Relaxed crystal structures

MoGaGe (P3212), relaxed in r2SCAN:
{"group": "P3_212", "cell": {"a": 4.842, "c": 6.659}, "sites": [["Mo", "3a", 0.1621, 0.8379, "2/3"], ["Ga", "3a", 0.4973, 0.5027, "2/3"], ["Ge", "3a", 0.8277, 0.1723, "2/3"]]}

MoGaGe (Pnma), relaxed in r2SCAN:
{"group": "Pnma", "cell": {"a": 6.269, "b": 3.448, "c": 8.833}, "sites": [["Mo", "4c", 0.2617, 0.25, 0.1775], ["Ga", "4c", 0.059, 0.25, 0.8672], ["Ge", "4c", 0.1449, 0.25, 0.461]]}

MoGaGe (Pnma), relaxed in r2SCAN:
{"group": "Pnma", "cell": {"a": 6.149, "b": 3.482, "c": 8.972}, "sites": [["Mo", "4c", 0.2406, 0.25, 0.1728], ["Ge", "4c", 0.0796, 0.25, 0.8559], ["Ga", "4c", 0.1391, 0.25, 0.4593]]}

MoGaGe (P6122), relaxed in r2SCAN:
{"group": "P6_122", "cell": {"a": 4.842, "c": 13.321}, "sites": [["Mo", "6b", 0.4946, -0.0108, 0.25], ["Ga", "6b", 0.1589, 0.3178, 0.25], ["Ge", "6b", 0.8287, 0.6574, 0.25]]}
